Relaxed structures from a DFT study of a stack of Al2O3 on 4H-SiC(0001)

They can include metastable forms and reference structures, such as a clean host or a free molecule. Learned potentials proposed many of the starting structures, and made any amorphous part.

A periodic cell (Al50C75H4O81Si75), relaxed in r2SCAN:
285
Lattice="11.0974 0 0 -0.4268 11.0892 0 0.2194 0.2714 24.2736" pbc="T T T"
C 8.168 0.783 0.12
C 10.317 3.066 0.219
C 7.305 3.733 0.21
C 4.272 4.425 0.172
C 6.475 6.643 0.221
C 0.428 8.194 0.204
C 5.576 9.615 0.177
C 0.048 0.077 0.291
C 5.165 1.504 0.312
C 3.42 7.5 0.276
C 8.668 8.9 0.258
C 2.578 10.463 0.283
C 2.204 2.323 0.374
C 1.283 5.223 0.374
C 9.45 5.966 0.424
Si 6.475 0.252 0.801
Si 8.597 2.508 0.789
Si 5.599 3.257 0.839
Si 4.73 6.176 0.763
Si 6.881 8.387 0.788
Si 0.449 1.827 0.882
Si 7.721 5.436 0.9
Si 1.694 7.003 0.865
Si 3.914 9.194 0.899
Si 0.864 9.884 0.882
Si 8.99 10.669 0.853
Si 3.482 1.059 0.98
Si 2.628 4.042 0.999
Si 10.696 4.727 1.05
Si 9.905 7.686 0.986
C 6.461 0.285 2.723
C 8.592 2.51 2.723
C 5.595 3.258 2.747
C 4.728 6.214 2.704
C 6.898 8.427 2.711
C 3.465 1.047 2.824
C 0.483 1.792 2.777
C 2.61 4.014 2.845
C 7.724 5.46 2.787
C 1.742 6.956 2.773
C 9.873 7.695 2.84
C 3.882 9.193 2.774
C 0.906 9.914 2.774
C 9.015 10.656 2.753
C 10.71 4.73 2.881
Si 1.748 0.547 3.417
Si 9.861 1.292 3.393
Si 6.885 2.017 3.364
Si 3.906 2.779 3.433
Si 8.988 4.224 3.431
Si 6.01 4.985 3.386
Si 3.039 5.749 3.414
Si 8.152 7.193 3.406
Si 5.178 7.936 3.357
Si 2.179 8.68 3.41
Si 10.291 9.43 3.417
Si 7.308 10.151 3.375
Si 4.336 10.899 3.411
Si 0.903 3.5 3.459
Si 0.053 6.467 3.46
C 1.754 0.547 5.306
C 9.864 1.292 5.294
C 6.877 2.021 5.274
C 3.897 2.769 5.316
C 0.906 3.501 5.335
C 9.001 4.236 5.318
C 6.015 4.988 5.287
C 3.039 5.734 5.308
C 0.052 6.463 5.336
C 8.153 7.201 5.299
C 5.172 7.939 5.269
C 2.183 8.678 5.304
C 10.293 9.43 5.305
C 7.305 10.153 5.278
C 4.321 10.898 5.299
Si 6.455 0.296 5.914
Si 3.465 1.039 5.927
Si 0.475 1.775 5.938
Si 8.575 2.514 5.928
Si 5.608 3.262 5.92
Si 2.616 4.004 5.939
Si 10.714 4.733 5.947
Si 7.723 5.478 5.926
Si 4.747 6.222 5.926
Si 1.76 6.956 5.946
Si 9.861 7.701 5.93
Si 6.873 8.433 5.919
Si 3.894 9.17 5.923
Si 0.905 9.909 5.933
Si 9.007 10.656 5.92
C 6.445 0.293 7.801
C 3.464 1.041 7.81
C 0.48 1.773 7.822
C 8.571 2.515 7.818
C 5.611 3.266 7.808
C 2.616 3.999 7.824
C 10.717 4.732 7.829
C 7.734 5.484 7.808
C 4.748 6.221 7.816
C 1.759 6.947 7.83
C 9.863 7.704 7.808
C 6.87 8.433 7.809
C 3.889 9.172 7.819
C 0.908 9.902 7.817
C 9.006 10.656 7.806
Si 8.14 0.786 8.442
Si 5.177 1.537 8.428
Si 2.192 2.273 8.45
Si 10.283 2.999 8.442
Si 4.327 4.494 8.444
Si 9.438 5.984 8.449
Si 8.576 8.93 8.443
Si 10.722 11.13 8.439
Si 7.312 3.775 8.459
Si 1.33 5.221 8.462
Si 6.459 6.707 8.46
Si 3.465 7.447 8.459
Si 0.473 8.175 8.455
Si 5.596 9.66 8.462
Si 2.61 10.41 8.455
C 8.118 0.781 10.338
C 5.176 1.55 10.301
C 10.271 2.986 10.324
C 4.327 4.487 10.34
C 9.456 6 10.321
C 6.465 6.702 10.349
C 0.482 8.162 10.35
C 8.572 8.937 10.322
C 10.726 11.116 10.323
C 2.198 2.279 10.361
C 7.321 3.796 10.376
C 1.329 5.204 10.367
C 3.455 7.442 10.358
C 5.584 9.654 10.37
C 2.609 10.422 10.361
Si 0.474 1.761 10.909
Si 8.553 2.502 10.903
Si 5.62 3.266 10.929
Si 10.691 4.727 10.948
Si 8.995 10.655 10.914
Si 6.404 0.294 10.984
Si 3.488 1.064 10.963
Si 2.624 4.002 10.953
Si 7.786 5.539 11.041
Si 4.762 6.218 10.954
Si 1.75 6.919 10.972
Si 9.856 7.722 10.967
Si 6.872 8.422 11.004
Si 3.876 9.164 10.964
Si 0.906 9.882 10.956
H 0.504 1.714 12.384
H 4.728 6.19 12.446
O 10.587 4.673 12.532
O 9.071 10.739 12.549
O 6.181 0.349 12.616
O 3.631 1.154 12.641
O 8.431 2.443 12.565
O 5.606 3.196 12.602
O 2.772 4.018 12.635
O 1.831 6.872 12.637
O 9.746 7.899 12.622
O 6.91 8.286 12.604
O 3.754 9.255 12.618
O 0.886 9.686 12.602
O 8.008 5.699 12.675
Al 4.249 10.83 13.481
Al 4.007 2.905 13.568
Al 8.116 7.434 13.564
Al 9.351 4.126 13.661
Al 2.006 8.492 13.68
Al 10.167 9.444 13.695
Al 9.565 1.059 13.752
Al 6.903 2.366 13.756
Al 2.551 5.434 13.93
O 10.322 2.637 14.136
O 10.488 11.136 14.408
O 7.962 1.034 14.609
O 5.137 1.952 14.64
O 7.735 3.777 14.595
O 8.697 8.919 14.621
O 2.714 10.155 14.602
O 3.933 4.404 14.731
O 2.877 7.097 14.731
O 0.468 8.761 14.778
O 2.04 1.707 14.874
Al 1.102 11.08 14.87
O 1.262 4.57 14.96
Al 0.704 2.822 15.053
O 9.758 5.248 15.05
O 5.156 10.46 15.135
O 7.615 6.83 15.242
Al 7.935 5.145 15.73
Al 6.686 11.184 15.78
Al 0.133 5.509 15.979
Al 3.825 9.623 16.067
Al 8.144 8.391 16.224
Al 4.74 1.391 16.252
Al 4.441 4.41 16.418
Al 2.841 7.174 16.49
O 10.957 2.402 16.631
O 0.976 6.901 16.636
Al 0.372 8.628 16.604
O 0.589 10.692 16.613
O 6.232 4.395 16.758
O 4.532 8.01 16.824
O 6.399 1.388 16.895
O 2.313 8.895 16.851
O 7.365 10.019 16.902
O 3.473 11.131 17.024
O 4.053 2.79 17.138
O 9.702 8.467 17.152
O 8.882 5.069 17.318
O 3.253 5.546 17.268
Al 0.232 0.955 17.56
O 0.34 4.715 17.635
Al 6.849 2.956 17.691
Al 10.034 3.578 17.749
O 7.29 7.45 17.718
Al 1.921 10.456 17.854
O 8.527 2.629 18.084
Al 5.626 7.782 18.206
O 1.845 1.115 18.374
Al 1.873 5.182 18.41
Al 8.642 6.481 18.361
O 9.657 11.229 18.541
Al 3.279 2.129 18.581
O 0.579 9.076 18.616
Al 7.119 10.316 18.685
O 5.54 9.485 18.889
Al 9.897 9.08 18.978
O 10.63 2.622 19.231
O 2.377 3.571 19.203
Al 9.148 1.467 19.398
O 6.16 3.462 19.355
O 9.822 7.242 19.421
O 2.689 10.012 19.354
O 4.6 1.193 19.474
O 5.357 6.461 19.515
O 7.366 0.816 19.554
O 8.184 9.302 19.612
O 1.69 6.446 19.681
Al 4.305 10.474 19.672
O 8.133 5.51 19.766
Al 1.78 8.426 19.829
Al 6.472 5.117 19.943
Al 1.011 2.842 20.108
Al 5.921 2.048 20.451
O 3.383 8.137 20.599
Al 9.433 6.287 20.923
O 10.204 9.703 20.945
O 1.517 1.369 21.036
Al 4.423 6.895 21.059
O 9.618 1.165 21.199
O 0.676 4.184 21.184
Al 1.504 5.816 21.426
Al 8.516 9.186 21.407
O 4.514 10.333 21.436
Al 11.155 0.264 21.485
O 1.366 9.09 21.518
O 4.423 2.558 21.602
O 3.42 5.473 21.599
O 11.021 6.845 21.735
O 8.281 7.396 21.712
O 7.205 2.34 21.79
O 6.444 5.146 21.781
O 5.728 7.882 21.853
O 9.249 4.689 22.015
Al 3.025 9.334 22.038
O 7.27 10.361 21.966
Al 2.984 1.442 22.122
Al 8.261 0.944 22.38
Al 7.657 3.956 22.518
Al -0.005 8.523 22.528
Al 5.754 9.601 22.485
Al 3.937 4.065 22.613
Al 6.882 6.785 22.567
Al 10.844 4.199 22.733
O 2.753 10.961 23.031
O 0.387 0.352 23.14
O 3.515 8.039 23.121
O 9.366 9.147 23.116
O 2.6 2.818 23.172
O 1.227 5.254 23.218
H 5.359 1.767 23.491
H 9.722 6.286 23.61

A periodic cell (Al50C75H4O81Si75), relaxed in HSE06:
285
Lattice="11.0974 0 0 -0.4268 11.0892 0 0.2194 0.2714 24.2736" pbc="T T T"
C 8.167 0.788 0.126
C 10.316 3.074 0.226
C 7.304 3.738 0.218
C 4.272 4.43 0.183
C 6.475 6.647 0.229
C 0.427 8.2 0.21
C 5.576 9.618 0.187
C 0.047 0.081 0.291
C 5.164 1.509 0.322
C 3.42 7.508 0.281
C 8.668 8.903 0.256
C 2.578 10.471 0.275
C 2.206 2.329 0.374
C 1.281 5.227 0.369
C 9.451 5.97 0.431
Si 6.475 0.257 0.81
Si 8.597 2.512 0.796
Si 4.729 6.183 0.773
Si 6.884 8.393 0.797
Si 0.45 1.832 0.886
Si 5.598 3.262 0.85
Si 7.722 5.44 0.908
Si 1.693 7.007 0.87
Si 3.911 9.202 0.908
Si 0.864 9.891 0.887
Si 8.991 10.672 0.86
Si 3.48 1.064 0.989
Si 2.626 4.047 1.005
Si 9.904 7.692 0.992
Si 10.697 4.732 1.058
C 6.461 0.29 2.728
C 8.592 2.515 2.727
C 4.728 6.219 2.709
C 6.898 8.431 2.716
C 3.465 1.052 2.832
C 0.483 1.797 2.78
C 5.595 3.263 2.754
C 7.724 5.464 2.792
C 1.742 6.961 2.776
C 9.874 7.7 2.846
C 3.882 9.199 2.781
C 0.907 9.918 2.778
C 9.015 10.661 2.757
C 2.61 4.019 2.85
C 10.71 4.735 2.888
Si 1.748 0.551 3.42
Si 9.862 1.296 3.395
Si 6.885 2.022 3.367
Si 3.905 2.783 3.437
Si 8.989 4.228 3.434
Si 6.01 4.99 3.39
Si 3.039 5.754 3.417
Si 8.152 7.198 3.409
Si 5.178 7.942 3.36
Si 2.179 8.685 3.413
Si 10.292 9.435 3.419
Si 7.309 10.155 3.379
Si 4.337 10.905 3.416
Si 0.903 3.504 3.463
Si 0.053 6.472 3.463
C 1.754 0.551 5.307
C 9.865 1.297 5.295
C 6.877 2.026 5.275
C 3.897 2.774 5.318
C 0.907 3.505 5.336
C 9.002 4.24 5.319
C 6.015 4.993 5.288
C 3.039 5.738 5.309
C 0.053 6.468 5.337
C 8.153 7.206 5.3
C 5.172 7.944 5.27
C 2.184 8.683 5.305
C 10.294 9.435 5.306
C 7.305 10.158 5.278
C 4.322 10.903 5.301
Si 6.456 0.301 5.913
Si 3.465 1.044 5.926
Si 0.475 1.779 5.937
Si 8.575 2.518 5.927
Si 5.609 3.267 5.919
Si 2.616 4.009 5.938
Si 10.715 4.738 5.945
Si 7.724 5.482 5.923
Si 4.747 6.227 5.924
Si 1.76 6.961 5.946
Si 9.862 7.706 5.928
Si 6.874 8.438 5.917
Si 3.895 9.175 5.921
Si 0.905 9.914 5.932
Si 9.008 10.661 5.918
C 6.446 0.298 7.798
C 3.465 1.046 7.808
C 0.481 1.777 7.819
C 8.572 2.52 7.814
C 5.613 3.271 7.806
C 2.616 4.005 7.823
C 10.717 4.737 7.826
C 7.735 5.489 7.804
C 4.748 6.226 7.813
C 1.759 6.952 7.828
C 9.864 7.709 7.804
C 6.871 8.439 7.804
C 3.889 9.177 7.816
C 0.909 9.906 7.814
C 9.006 10.661 7.803
Si 8.14 0.791 8.438
Si 5.177 1.542 8.422
Si 2.193 2.278 8.446
Si 10.283 3.003 8.435
Si 4.329 4.498 8.438
Si 9.439 5.989 8.443
Si 8.576 8.934 8.436
Si 10.723 11.133 8.433
Si 7.314 3.78 8.454
Si 1.33 5.226 8.46
Si 6.46 6.712 8.452
Si 3.465 7.453 8.454
Si 0.474 8.18 8.45
Si 5.596 9.664 8.457
Si 2.611 10.415 8.451
C 8.117 0.785 10.333
C 5.178 1.556 10.293
C 10.271 2.989 10.313
C 4.33 4.492 10.332
C 9.457 6.006 10.313
C 6.466 6.708 10.335
C 3.455 7.447 10.35
C 0.483 8.166 10.343
C 8.572 8.941 10.313
C 10.728 11.119 10.315
C 2.199 2.284 10.355
C 7.325 3.803 10.369
C 1.328 5.208 10.365
C 5.585 9.658 10.361
C 2.61 10.429 10.355
Si 0.474 1.764 10.897
Si 8.555 2.506 10.896
Si 5.625 3.27 10.916
Si 2.628 4.007 10.944
Si 10.686 4.728 10.939
Si 4.764 6.224 10.94
Si 0.907 9.884 10.949
Si 8.997 10.659 10.902
Si 6.402 0.297 10.976
Si 3.49 1.071 10.957
Si 7.786 5.55 11.032
Si 1.752 6.924 10.965
Si 9.856 7.728 10.957
Si 6.874 8.425 10.993
Si 3.876 9.17 10.954
H 0.498 1.718 12.371
H 4.735 6.197 12.43
O 10.569 4.661 12.52
O 9.075 10.739 12.536
O 6.173 0.347 12.605
O 3.637 1.166 12.634
O 8.438 2.443 12.558
O 5.62 3.198 12.588
O 2.788 4.024 12.625
O 1.835 6.878 12.627
O 9.746 7.905 12.609
O 6.91 8.292 12.59
O 3.752 9.262 12.605
O 0.887 9.685 12.593
O 7.995 5.722 12.658
Al 4.037 2.919 13.548
Al 8.111 7.431 13.548
Al 4.243 10.834 13.47
Al 9.562 1.043 13.746
Al 6.91 2.366 13.749
Al 9.366 4.092 13.663
Al 2.011 8.491 13.668
Al 10.161 9.439 13.682
Al 2.554 5.42 13.931
O 10.33 2.611 14.135
O 10.469 11.116 14.41
O 7.957 1.03 14.599
O 5.146 1.966 14.634
O 7.746 3.775 14.582
O 8.698 8.907 14.612
O 2.718 10.138 14.595
O 3.936 4.397 14.727
O 2.873 7.083 14.723
O 0.478 8.787 14.772
O 2.015 1.656 14.892
Al 1.081 11.032 14.876
O 1.269 4.541 14.956
Al 0.705 2.79 15.061
O 9.774 5.212 15.054
O 5.14 10.485 15.14
O 7.639 6.821 15.236
Al 7.966 5.139 15.718
Al 6.682 11.189 15.779
Al 0.146 5.481 15.978
Al 3.814 9.622 16.064
Al 4.74 1.375 16.237
Al 8.152 8.385 16.217
Al 4.44 4.389 16.415
Al 2.835 7.164 16.48
O 10.955 2.392 16.641
O 0.969 6.892 16.612
Al 0.372 8.621 16.599
O 0.576 10.671 16.627
O 6.225 4.375 16.759
O 4.523 8.012 16.823
O 2.304 8.884 16.846
O 6.398 1.385 16.892
O 7.363 10.017 16.893
O 3.464 11.125 17.026
O 4.046 2.77 17.132
O 9.704 8.462 17.152
O 8.886 5.069 17.318
O 3.249 5.535 17.262
Al 0.231 0.944 17.567
O 0.348 4.705 17.636
Al 6.847 2.949 17.695
O 7.288 7.451 17.71
Al 10.037 3.571 17.755
Al 1.916 10.439 17.858
O 8.528 2.631 18.092
Al 5.626 7.785 18.2
O 1.84 1.093 18.385
Al 1.881 5.165 18.414
Al 8.635 6.479 18.36
O 9.652 11.229 18.543
Al 3.276 2.106 18.573
O 0.579 9.063 18.629
Al 7.126 10.314 18.681
O 5.547 9.483 18.89
Al 9.897 9.067 18.977
O 10.63 2.62 19.24
O 2.374 3.549 19.202
O 2.7 9.986 19.346
Al 9.147 1.462 19.401
O 6.16 3.462 19.362
O 9.814 7.239 19.421
O 7.37 0.812 19.549
O 4.598 1.186 19.484
O 5.358 6.462 19.515
O 8.192 9.306 19.614
O 1.695 6.429 19.683
Al 4.308 10.465 19.677
O 8.128 5.514 19.766
Al 1.779 8.419 19.842
Al 6.472 5.118 19.948
Al 1.01 2.836 20.119
Al 5.914 2.052 20.457
O 3.372 8.121 20.62
Al 9.426 6.292 20.925
O 10.205 9.697 20.968
O 1.513 1.368 21.055
Al 4.426 6.887 21.062
O 9.612 1.156 21.204
O 0.68 4.177 21.199
Al 1.504 5.809 21.429
Al 8.513 9.188 21.414
O 4.506 10.319 21.441
Al 11.149 0.262 21.501
O 1.366 9.09 21.526
O 4.418 2.553 21.613
O 3.422 5.468 21.61
O 11.021 6.843 21.733
O 8.277 7.4 21.714
O 7.202 2.34 21.792
O 6.445 5.146 21.784
O 5.725 7.872 21.86
O 9.245 4.696 22.018
Al 3.024 9.326 22.049
O 7.261 10.357 21.973
Al 2.983 1.442 22.137
Al 8.253 0.941 22.384
Al 7.656 3.957 22.524
Al -0.013 8.528 22.53
Al 5.746 9.591 22.495
Al 3.94 4.063 22.626
Al 6.884 6.784 22.575
Al 10.838 4.218 22.742
O 2.757 10.961 23.049
O 3.531 8.057 23.145
O 9.352 9.14 23.133
O 0.378 0.339 23.152
O 2.609 2.814 23.193
O 1.225 5.264 23.23
H 5.358 1.776 23.503
H 9.721 6.289 23.617
